Relaxed structures: amorphous Si40Se32S28

A learned potential made each cell by melting and quenching, and DFT then relaxed it at 0 K.

A cell of the glass, with its volume free (28 S, 32 Se and 40 Si atoms), relaxed in r2SCAN+rVV10:
100
Lattice="14.2387 0 0 0 14.2387 0 0 0 14.2387" pbc="T T T"
Si 7.198 0.678 0.025
Se 11.29 0.699 0.131
Si 1.304 8.701 0.146
Se 5.633 5.981 0.277
S 11.146 6.044 0.337
Si 11.243 8.172 0.417
Se 5.026 1.267 0.476
Si 1.902 6.489 0.668
Se 0.291 4.916 0.769
S 2.236 10.225 1.38
S 7.12 9.904 1.634
Se 8.799 3.407 1.718
S 4.944 12.473 1.706
Si 10.438 11.785 1.772
Si 8.363 1.171 1.967
Si 10.369 14.192 2.102
Si 5.131 0.212 2.51
Si 5.073 5.82 2.481
Si 11.403 8.987 2.616
S 12.251 10.961 2.633
Si 2.787 6.231 2.821
Si 8.704 10.583 2.904
S 5.41 3.788 3.017
Si 5.891 11.054 2.961
Se 13.091 7.609 3.322
Se 12.819 3.766 3.39
Si 2.458 9.772 3.46
S 6.481 7.047 3.602
S 1.518 0.02 3.681
Se 6.99 0.727 3.732
Se 1.991 4.32 3.815
S 9.891 5.863 3.833
S 11.465 0.457 3.902
Si 9.359 3.795 3.865
S 9.725 9.009 3.93
S 4.498 9.89 4.045
Si 11.998 5.767 4.139
Si 3.537 0.395 4.242
Se 2.09 7.718 4.386
Si 11.224 2.531 4.48
Se 7.456 11.593 4.526
Si 4.06 3.866 4.632
Se 0.969 10.807 4.901
S 7.76 3.695 5.307
Si 1.741 12.896 5.344
S 3.865 12.962 5.561
Si 6.011 6.865 5.664
Se 3.986 1.973 5.814
Se 12.405 6.157 6.35
Se 4.603 5.269 6.386
S 8.093 7.01 6.524
Se 11.477 2.405 6.762
Si 8.681 4.794 6.868
Se 5.237 8.571 6.987
Se 0.477 13.76 7.063
Si 10.997 4.607 7.207
Si 7.192 8.358 8.128
Se 8.256 10.365 8.236
Se 6.055 11.416 8.436
S 6.148 0.898 8.683
Se 7.559 4.067 8.668
S 3.092 11.886 8.745
Si 1.82 13.639 8.938
S 2.708 1.351 9.05
Se 11.13 5.239 9.379
Si 6.419 13.315 9.746
Se 13.596 1.61 9.85
S 6.821 7.323 9.922
Si 4.548 1.271 10.088
Si 9.303 4.095 10.154
Se 10.272 2.013 10.299
S 8.434 13.057 10.32
S 1.242 9.358 10.55
Se 1.458 4.775 10.584
Si 2.215 11.263 10.627
Se 10.388 8.474 10.908
Se 0.789 13.027 10.864
S 4.842 3.212 10.997
Si 0.203 2.962 11.317
Si 8.452 7.357 11.339
Se 4.914 13.695 11.437
Si 8.991 0.561 11.459
S 3.786 7.345 11.85
Si 3.012 3.878 11.984
Se 8.625 5.163 12.058
S 13.594 7.252 12.28
Si 2.453 8.976 12.289
S 3.541 10.832 12.256
Se 12.488 3.723 12.377
S 7.621 1.821 12.511
Se 1.817 2.139 12.828
Se 12.821 10.96 12.9
Si 9.838 9.199 13.04
S 7.822 8.449 13.069
Si 9.907 13.521 13.174
Si 3.574 5.828 13.367
Si 12.967 5.6 13.501
Si 10.648 11.345 13.627
Si 13.281 8.845 13.746
S 7.934 12.92 13.989

A cell of the glass, with its volume free (28 S, 32 Se and 40 Si atoms), relaxed in r2SCAN+rVV10:
100
Lattice="14.2409 0 0 0 14.2409 0 0 0 14.2409" pbc="T T T"
Si 11.145 8.23 0.145
Si 2.519 5.352 0.299
Si 3.08 8.013 0.307
Si 8.832 8.391 0.437
Si 12.244 12.164 0.363
Se 0.29 12.519 0.409
S 3.062 3.324 0.648
Si 9.872 5.153 0.729
Se 4.697 9.459 0.94
Si 1.027 10.452 1.007
Si 10.859 13.975 0.952
Se 11.794 6.317 1.223
Se 8.023 6.427 1.238
S 7.67 11.851 1.216
Si 12.006 10.055 1.425
Si 9.906 2.945 1.576
Si 7.765 2.075 1.741
S 3.677 12.814 1.704
Se 6.124 3.701 1.936
Se 13.635 2.751 1.977
Si 3.152 10.759 2.021
Se 2.274 6.724 2.064
Si 8.517 10.054 2.073
Si 11.695 1.502 2.213
Se 13.908 9.483 2.558
Se 10.515 10.212 3.171
Si 6.982 12.05 3.229
Si 4.857 13.025 3.48
Si 7.251 0.886 3.713
S 5.12 0.845 3.916
Se 7.129 9.889 3.913
Si 13.075 2.996 4.146
Si 6.554 4.118 4.123
S 3.121 10.156 4.108
S 8.267 13.381 4.346
S 11.724 1.347 4.368
Se 12.203 5.09 4.582
Se 7.355 6.19 4.558
Se 8.128 2.616 4.912
Si 3.425 12.066 5.038
Se 1.575 13.425 4.988
Se 4.678 4.12 5.418
Se 0.55 2.937 5.627
Si 13.62 4.782 6.322
Si 5.899 5.835 6.292
S 14.195 10.556 6.268
Se 0.724 6.621 6.548
S 4.69 7.595 6.452
Si 0.699 12.497 6.877
S 10.714 11.085 6.978
Se 8.343 8.344 7.051
Si 4.046 12.101 7.332
S 13.32 13.802 7.392
Se 5.831 13.627 7.484
Si 12.604 10.314 7.657
Se 12.162 4.393 8.031
S 6.98 5.141 7.995
S 11.973 8.3 8.034
Si 10.101 9.355 8.069
Se 3.935 1.901 8.349
Si 4.523 8.463 8.41
Se 5.367 10.571 8.356
S 2.219 12.414 8.421
Si 1.656 6.47 8.631
S 3.362 5.19 8.717
Si 7.624 7.022 8.794
S 0.848 2.719 9.047
Se 2.341 8.609 9.061
Si 5.514 0.669 9.358
Si 12.805 13.122 9.364
S 13.227 11.047 9.568
S 10.764 13.678 9.611
Si 2.766 3.364 9.656
Si 13.711 4.203 9.662
Se 7.555 1.654 9.823
S 9.454 10.073 9.973
S 9.205 6.551 10.134
Se 5.865 7.704 10.083
S 0.324 6.071 10.237
Se 14.231 13.97 10.903
Si 9.514 8.371 11.249
S 5.17 14.002 11.281
Se 12.486 3.445 11.408
Si 7.196 0.34 11.647
S 3.34 3.193 11.684
Si 10.441 13.347 11.726
S 8.337 12.843 11.932
Si 13.232 1.397 12.099
Se 11.56 7.883 12.146
Se 11.435 11.451 12.541
Se 7.874 9.022 12.713
S 9.711 4.594 12.874
Si 11.189 0.783 13.132
Si 1.774 3.199 13.179
S 3.901 6.484 13.335
S 0.718 5.013 13.421
Se 1.403 9.103 13.427
S 0.679 1.432 13.451
Se 7.379 1.908 13.458
Si 9.705 2.565 13.531

A cell of the glass, with its volume free (28 S, 32 Se and 40 Si atoms), relaxed in r2SCAN+rVV10:
100
Lattice="14.1744 0 0 0 14.1744 0 0 0 14.1744" pbc="T T T"
Se 1.044 8.491 0.411
S 7.781 8.344 0.681
S 4.308 6.739 0.872
S 11.542 2.358 0.996
Se 3.975 10.376 1.121
S 9.896 6.04 1.459
Si 3.029 8.327 1.549
S 1.631 5.184 1.646
Se 10.631 9.841 1.63
Si 13.698 5.088 1.934
Se 0.759 1.57 2.227
Si 9.398 7.995 2.186
Si 13.04 2.868 2.481
Si 10.412 1.764 2.691
Se 9.849 13.716 2.651
S 6.026 0.004 2.884
S 8.468 2.586 2.921
Se 3.94 3.18 3.182
S 6.631 5.881 3.218
Se 12.851 6.817 3.18
Se 0.169 10.182 3.168
S 2.473 13.005 3.258
Si 7.992 0.562 3.484
Si 2.705 7.821 3.85
Se 5.971 9.535 3.847
Si 0.912 0.135 4.021
Si 0.378 8.092 4.129
S 9.039 8.098 4.249
Si 5.156 4.756 4.344
Se 11.819 2.51 4.361
Si 6.938 7.574 4.49
Se 13.075 13.28 4.472
Si 3.843 9.621 4.814
Si 5.748 0.18 5.018
Si 3.058 11.85 4.971
Si 13.946 11.275 5.118
Si 2.893 2.899 5.301
Si 3.529 6.128 5.284
Si 1.559 4.797 5.522
S 7.83 0.241 5.577
S 6.384 3.687 5.733
Se 1.528 1.122 5.937
Si 4.961 2.125 6.082
Se 4.883 12.572 6.148
Si 13.658 8.356 6.315
S 12.517 10.193 6.298
S 1.465 11.587 6.401
S 12.466 6.603 6.641
S 6.864 7.139 6.567
Si 4.73 7.324 6.918
S 4.114 9.364 6.937
Se 1.087 4.432 7.801
S 10.648 14.083 7.828
S 5.352 1.167 8.007
Se 10.579 3.46 8.031
Si 13.932 6.199 8.148
Se 0.879 8.192 8.12
S 9.764 6.758 8.629
Si 11.47 1.572 8.922
S 7.027 4.12 8.905
S 13.55 1.526 9.086
Se 4.388 6.735 9.114
Si 5.577 2.648 9.468
Se 7.58 9.416 9.536
Si 10.877 5.166 9.562
Si 10.084 13.245 9.69
S 7.995 12.886 9.94
S 3.658 3.435 10.021
Si 6.315 5.807 9.981
Si 8.208 7.248 10.047
S 10.82 11.303 10.142
Se 12.973 5.749 10.196
Se 2.757 0.221 10.69
Si 8.773 11.008 10.658
Si 13.329 0.47 10.983
Se 10.765 0.901 11.061
Se 13.603 12.567 11.207
Se 6.224 1.67 11.437
Se 9.997 4.606 11.605
Se 2.088 10.626 11.848
Si 4.53 3.132 11.944
Si 9.304 6.737 12.03
Se 2.129 6.101 12.102
Se 5.229 8.654 12.106
Si 5.628 5.161 12.216
Si 2.905 12.711 12.197
Se 10.85 8.388 12.429
Se 14.087 2.09 12.454
Si 1.963 1.12 12.643
S 4.973 12.217 12.568
Si 4.171 6.806 12.937
Si 4.037 10.358 13.011
Se 8.447 11.297 12.953
S 3.225 2.634 13.532
Se 13.065 5.453 13.9
Si 9.492 9.532 13.857
S 2.001 13.6 13.913
Se 6.985 4.602 14.032
Si 0.993 6.276 14.077
Si 8.401 6.321 14.123

A cell of the glass, with its volume free (28 S, 32 Se and 40 Si atoms), relaxed in r2SCAN+rVV10:
100
Lattice="14.6003 0 0 0 14.6003 0 0 0 14.6003" pbc="T T T"
Se 2.7 2.882 0.01
Si 7.37 2.924 0.149
S 4.352 6.107 0.145
Si 9.011 5.766 0.158
S 5.437 9.226 0.393
Se 0.187 9.016 0.722
Se 9.016 7.91 0.809
Si 13.621 13.814 0.753
S 12.908 11.858 1.295
S 6.033 1.76 1.372
S 7.714 4.631 1.424
Si 7.815 13.089 1.39
S 12.242 0.671 1.484
Se 5.624 12.492 1.648
S 9.023 11.39 1.919
Se 0.913 14.442 1.857
Se 14.416 3.457 2.525
Si 13.907 1.244 2.685
Se 8.764 14.595 2.831
Si 9.335 12.546 3.679
Se 11.474 12.171 4.386
Se 4.829 9.099 4.495
Se 7.427 2.999 4.832
Si 14.151 3.228 4.773
Se 13.473 1.051 4.915
S 7.859 12.052 5.147
Se 12.471 4.667 5.333
Se 7.928 6.966 5.457
S 1.538 3.483 5.57
S 4.935 5.492 5.559
Si 5.721 7.462 5.81
Si 6.966 4.93 5.941
Si 4.149 9.811 6.555
Si 11.12 11.867 6.62
S 2.031 9.909 6.832
S 9.832 1.401 6.963
Si 7.9 2.322 6.97
Si 8.871 12.356 6.997
S 4.612 11.843 7.064
Se 1.32 13.569 7.057
Se 11.524 9.696 7.377
S 12.378 13.342 7.481
Si 1.354 3.972 7.634
Si 12.89 4.763 7.572
Si 2.579 11.791 7.691
S 0.147 5.729 7.899
Se 5.18 8.277 7.877
Se 6.719 0.678 8.037
Se 7.57 4.302 8.058
Si 8.853 14.436 8.068
S 7.77 11.014 8.25
Se 11.221 6.099 8.322
S 12.794 2.753 8.388
S 3.261 4.409 8.462
Si 0.177 2.634 9.149
Si 9.356 9.896 9.116
Si 13.105 12.528 9.343
Si 0.768 13.282 9.278
Si 12.736 10.193 9.398
Se 8.43 7.891 9.583
S 2.262 11.835 9.81
S 14.303 8.865 9.93
Si 0.937 0.756 10.331
Se 9.518 14.271 10.262
Si 2.634 3.691 10.404
Se 3.137 1.433 10.485
Si 11.285 5.897 10.629
Si 11.203 12.737 10.788
S 0.59 3.898 10.865
Si 10.949 10.297 10.858
Se 10.868 3.629 11.016
Si 10.07 7.818 11.194
S 3.708 5.033 11.647
S 13.113 6.063 11.675
Si 13.547 8.141 11.846
Se 5.97 8.057 11.886
S 14.471 0.894 12.22
Se 2.646 8.615 12.436
S 5.273 11.569 12.491
Se 0.309 11.806 12.731
S 8.333 5.345 12.773
S 11.553 13.45 12.79
Se 6.071 3.012 12.873
Si 11.98 9.614 12.885
Si 9.981 3.987 13.044
Si 13.668 13.699 13.032
Se 8.585 10.564 13.083
Si 6.397 9.874 13.18
Si 0.746 7.865 13.419
Si 9.86 8.646 13.382
Si 2.94 4.934 13.649
Si 4.478 7.896 13.622
Se 3.915 14.43 13.572
Se 7.779 13.776 13.823
Se 9.365 2.018 14.02
Si 5.637 13.02 14.026
Se 0.814 5.655 14.068
Si 4.726 1.849 14.263
Si 13.568 10.646 14.27
S 11.036 5.101 14.538

A cell of the glass, with its volume free (28 S, 32 Se and 40 Si atoms), relaxed in r2SCAN+rVV10:
100
Lattice="14.449 0 0 0 14.449 0 0 0 14.449" pbc="T T T"
Se 11.61 9.296 0.015
Se 3.518 7.381 0.21
Se 4.353 13.131 0.203
Se 8.364 8.058 0.312
Se 0.1 7.963 0.395
Si 12.523 13.505 0.535
Si 6.397 12.3 0.832
Si 5.314 0.578 1.042
Si 12.261 2.378 1.341
Se 7.442 14.234 1.427
S 13.562 0.736 1.477
Si 9.829 9.491 1.483
Si 9.479 3.788 1.708
Si 1.965 8.089 1.703
Si 9.79 11.856 1.73
S 7.334 3.617 1.786
S 10.312 1.844 2.046
Se 12.156 11.958 2.136
S 6.393 10.804 2.36
S 13.184 3.939 2.497
Se 1.942 10.261 2.469
Se 4.356 1.41 2.911
S 10.178 8.313 3.236
S 9.917 5.011 3.391
S 1.915 7.075 3.586
Si 4.17 13.664 3.718
Si 11.746 4.109 4.048
Si 9.483 11.826 4.012
S 13.436 8.68 4.248
Si 1.121 8.983 4.166
Si 7.192 11.458 4.311
Si 9.61 9.637 4.796
S 0.657 13.027 4.883
Se 10.627 13.533 5.033
S 11.497 2.264 5.102
S 7.461 9.511 5.246
Si 2.52 13.993 5.267
Si 5.808 13.104 5.353
Se 1.812 1.855 5.743
Se 12.636 5.395 5.721
Se 7.192 0.414 6.031
Se 2.013 9.732 6.101
Si 12.776 9.167 6.23
S 10.692 8.763 6.438
Si 0.695 11.549 6.441
Si 12.541 3.317 6.621
S 13.041 11.259 6.554
Si 9.024 13.667 6.595
S 4.91 12.025 7.022
S 4.432 3.674 7.244
Si 14.433 2.11 7.256
Si 3.219 13.275 7.351
Se 13.354 0.106 7.6
Se 8.544 11.727 7.703
Si 2.971 2.221 7.773
Se 13.768 7.938 7.886
S 1.577 12.262 8.289
S 9.781 0.254 8.51
S 11.557 3.216 8.54
Se 6.097 6.541 8.497
S 3.878 0.487 8.584
Si 11.791 1.118 8.892
Se 1.185 3.033 8.963
Si 5.173 4.543 9.075
Se 3.236 8.947 9.296
Se 10.523 8.473 9.589
Si 9.359 12.736 9.573
Si 12.801 8.749 9.818
Se 6.595 2.957 9.961
Si 4.537 7.248 10.03
Se 13.111 11.061 10.004
Se 3.558 5.212 10.509
S 7.843 10.144 10.549
Se 9.057 5.641 10.616
Si 11.094 11.671 10.844
Se 4.757 11.894 10.972
Se 12.037 1.085 11.113
Se 7.883 13.671 11.094
Si 3.86 9.797 11.341
Si 9.815 9.714 11.371
S 12.443 5.728 11.541
Si 7.633 4.215 11.559
S 1.04 7.049 11.578
Si 6.903 11.687 11.704
Si 13.383 7.729 11.878
Se 5.341 8.165 11.957
Si 11.881 13.435 12.166
Si 10.539 6.084 12.373
S 2.278 10.122 12.724
Se 8.712 2.591 12.942
S 6.456 5.105 13.111
Si 10.034 8.257 13.235
Se 13.816 12.841 13.196
Si 1.747 8.069 13.295
S 7.246 11.09 13.708
S 12.152 3.216 13.82
S 5.169 2.073 13.916
Si 10.281 4.223 13.935
Se 10.555 13.992 13.92
Si 6.822 3.32 14.207

A cell of the glass, with its volume free (28 S, 32 Se and 40 Si atoms), relaxed in r2SCAN+rVV10:
100
Lattice="14.2878 0 0 0 14.2878 0 0 0 14.2878" pbc="T T T"
S 0.082 7.914 0.872
Se 11.284 13.869 0.925
Si 8.221 4.087 1.005
Se 2.744 10.843 1.07
Se 7.976 11.731 1.112
Se 6.158 3.105 1.21
Si 7.667 1.414 1.543
Si 0.763 3.736 1.631
Se 8.286 6.266 1.675
S 9.386 2.628 2.045
Se 2.6 5.065 1.954
Si 1.164 9.366 2.079
S 10.784 10.325 2.138
S 1.223 1.723 2.177
S 13.206 4.494 2.34
S 14.126 10.914 2.659
Se 3.803 13.446 2.888
Si 9.191 11.393 3.054
Si 7.371 14.273 3.404
Si 12.342 10.044 3.611
S 5.795 10.604 3.591
Se 2.415 8.39 3.697
Si 1.712 6.174 3.756
Si 5.689 12.723 3.951
Se 9.47 13.513 4.009
Si 12.837 7.76 4.106
Si 13.825 5.443 4.209
S 10.815 6.869 4.225
Si 1.306 1.778 4.326
Si 7.674 10.304 4.598
Si 3.198 0.403 4.708
Se 13.703 0.6 4.909
S 7.672 8.159 4.883
S 4.54 2.052 4.995
Si 6.591 1.417 5.159
Se 7.408 3.569 5.239
Se 11.884 11.581 5.274
Si 0.927 3.884 5.406
S 10.988 2.828 5.706
Se 2.633 5.388 5.718
Si 9.608 7.717 5.66
Se 1.092 11.64 6.025
Se 13.642 8.199 6.263
Si 5.951 12.773 6.324
Si 2.685 13.222 6.498
Si 9.191 3.509 6.583
Si 12.17 9.836 6.698
Se 7.601 11.233 6.693
Se 5.404 6.068 7.006
Si 14.113 1.002 7.098
Se 6.875 0.41 7.168
Se 9.307 5.823 7.249
S 10.197 9.071 7.176
S 4.275 12.228 7.547
Si 0.256 3.236 7.565
S 1.763 0.363 7.798
Si 11.452 2.363 7.782
S 12.299 0.429 8.124
Si 0.577 11.014 8.17
Si 7.224 6.166 8.326
S 12.775 10.766 8.543
Se 9.331 2.511 8.634
Se 12.671 4.119 8.58
Se 1.832 9.151 8.746
S 3.769 3.016 8.75
Si 4.681 4.926 8.886
S 7.319 8.152 9.097
Si 1.702 3.232 9.418
S 1.153 12.284 9.823
Se 6.739 4.567 9.864
Se 3.416 6.49 9.958
Si 2.017 10.501 10.535
S 1.363 1.461 10.648
S 9.854 6.069 10.655
S 13.016 7.625 10.683
Si 1.809 5.126 10.799
Si 8.551 7.777 10.786
S 10.051 9.296 10.926
Si 11.084 7.553 11.588
Se 3.993 10.877 11.645
Si 0.015 6.301 11.786
Se 12.099 1.529 12.032
Se 11.738 11.98 12.14
S 9.645 12.721 12.191
Si 0.084 1.611 12.364
Se 0.679 9.939 12.424
Se 7.306 7.598 12.679
Se 2.602 4.395 12.825
Se 13.057 4.803 12.905
Si 12.407 13.883 13.206
S 8.945 4.336 13.288
Si 1.113 7.716 13.316
S 3.23 7.8 13.421
Si 2.854 9.899 13.356
Se 0.383 13.898 13.48
Si 0.602 3.543 13.571
S 10.901 7.346 13.712
Si 8.943 6.412 13.785
S 7.923 0.558 13.882
Si 9.305 13.246 14.257
